Relaxed surfaces of GaV4Ge3 (I4/mcm)

Miller indices refer to the conventional cell with roughly a = 9.4 Å, c = 4.7 Å. A slab's termination, or an adsorbate's site, needn't be the most stable one. Unless it was free, the lattice is the bulk crystal's, which may come from another functional.

A (001) slab (6 Ga, 18 Ge and 24 V atoms), relaxed in RPBE with the first 16 atoms held:
48
Lattice="9.7728 0 0 0 9.7728 0 0 0 20.6627" pbc="T T F"
Ge 0 0 9.721
Ga 4.886 0 9.721
Ga 0 4.886 9.721
Ge 4.886 4.886 9.721
V 7.517 0.706 10.942
Ge 3.165 1.721 10.942
V 0.706 2.256 10.942
V 5.593 2.631 10.942
Ge 8.052 3.165 10.942
V 2.631 4.18 10.942
V 7.142 5.593 10.942
Ge 1.721 6.607 10.942
V 4.18 7.142 10.942
V 9.066 7.517 10.942
Ge 6.607 8.052 10.942
V 2.256 9.066 10.942
Ga 4.886 0 7.101
Ga 0 4.886 7.101
Ge 0 0 7.225
Ge 4.886 4.886 7.225
Ge 6.633 1.747 8.379
Ge 1.747 3.14 8.379
Ge 8.026 6.633 8.379
Ge 3.14 8.026 8.379
V 2.259 0.641 8.611
V 9.132 2.259 8.611
V 4.245 2.627 8.611
V 7.145 4.245 8.611
V 2.627 5.527 8.611
V 5.527 7.145 8.611
V 0.641 7.514 8.611
V 7.514 9.132 8.611
Ge 0 0 12.375
Ge 4.886 4.886 12.375
V 2.313 0.64 13.081
V 9.133 2.313 13.081
V 4.247 2.574 13.081
V 7.199 4.247 13.081
V 2.574 5.526 13.081
V 5.526 7.199 13.081
V 0.64 7.46 13.081
V 7.46 9.133 13.081
Ga 4.886 0 13.423
Ga 0 4.886 13.423
Ge 6.676 1.789 13.532
Ge 1.789 3.097 13.532
Ge 7.983 6.676 13.532
Ge 3.097 7.983 13.532

A (001) slab (6 Ga, 18 Ge and 24 V atoms), relaxed in RPBE with the first 20 atoms held:
48
Lattice="9.7728 0 0 0 9.7728 0 0 0 20.6627" pbc="T T F"
Ga 4.886 0 5.851
Ga 0 4.886 5.851
Ge 0 0 5.975
Ge 4.886 4.886 5.975
Ge 6.633 1.747 7.129
Ge 1.747 3.14 7.129
Ge 8.026 6.633 7.129
Ge 3.14 8.026 7.129
V 2.259 0.641 7.361
V 9.132 2.259 7.361
V 4.245 2.627 7.361
V 7.145 4.245 7.361
V 2.627 5.527 7.361
V 5.527 7.145 7.361
V 0.641 7.514 7.361
V 7.514 9.132 7.361
Ge 0 0 8.471
Ga 4.886 0 8.471
Ga 0 4.886 8.471
Ge 4.886 4.886 8.471
Ge 3.272 1.614 9.644
Ge 8.159 3.272 9.644
Ge 1.614 6.501 9.644
Ge 6.501 8.159 9.644
V 7.652 0.689 9.688
V 0.689 2.12 9.688
V 5.576 2.766 9.688
V 2.766 4.197 9.688
V 7.007 5.576 9.688
V 4.197 7.007 9.688
V 9.083 7.652 9.688
V 2.12 9.083 9.688
Ge 0 0 11.203
Ge 4.886 4.886 11.203
V 2.316 0.646 11.798
V 9.127 2.316 11.798
V 4.24 2.57 11.798
V 7.203 4.24 11.798
V 2.57 5.532 11.798
V 5.532 7.203 11.798
V 0.646 7.457 11.798
V 7.457 9.127 11.798
Ge 6.668 1.781 12.191
Ge 1.781 3.105 12.191
Ge 7.991 6.668 12.191
Ge 3.105 7.991 12.191
Ga 4.886 0 12.282
Ga 0 4.886 12.282

A (001) slab with H added as an adsorbate (6 Ga, 18 Ge, 1 H and 24 V atoms), relaxed in RPBE with the first 20 atoms held:
49
Lattice="9.7728 0 0 0 9.7728 0 0 0 20.6627" pbc="T T F"
Ga 4.886 0 5.851
Ga 0 4.886 5.851
Ge 0 0 5.975
Ge 4.886 4.886 5.975
Ge 6.633 1.747 7.129
Ge 1.747 3.14 7.129
Ge 8.026 6.633 7.129
Ge 3.14 8.026 7.129
V 2.259 0.641 7.361
V 9.132 2.259 7.361
V 4.245 2.627 7.361
V 7.145 4.245 7.361
V 2.627 5.527 7.361
V 5.527 7.145 7.361
V 0.641 7.514 7.361
V 7.514 9.132 7.361
Ge 0 0 8.471
Ga 4.886 0 8.471
Ga 0 4.886 8.471
Ge 4.886 4.886 8.471
Ge 3.234 1.634 9.632
Ge 8.087 3.201 9.625
Ge 1.682 6.569 9.608
Ge 6.52 8.12 9.632
V 7.621 0.65 9.665
V 0.673 2.158 9.689
V 5.537 2.735 9.665
V 2.737 4.215 9.684
V 7.045 5.559 9.689
V 4.224 7.008 9.688
V 9.102 7.624 9.684
V 2.121 9.111 9.688
Ge 9.743 0.016 11.19
Ge 4.902 4.856 11.19
Ga 0.019 4.906 11.492
V 2.29 0.659 11.8
V 4.185 2.552 11.795
V 2.591 5.498 11.781
V 5.545 7.176 11.8
V 0.612 7.477 11.781
V 7.439 9.071 11.795
V 9.049 2.329 11.873
V 7.216 4.163 11.873
Ge 6.59 1.704 12.133
Ge 3.079 7.965 12.187
Ge 1.729 3.113 12.319
Ge 7.999 6.615 12.319
Ga 4.838 9.724 12.298
H 8.484 3.598 13.03
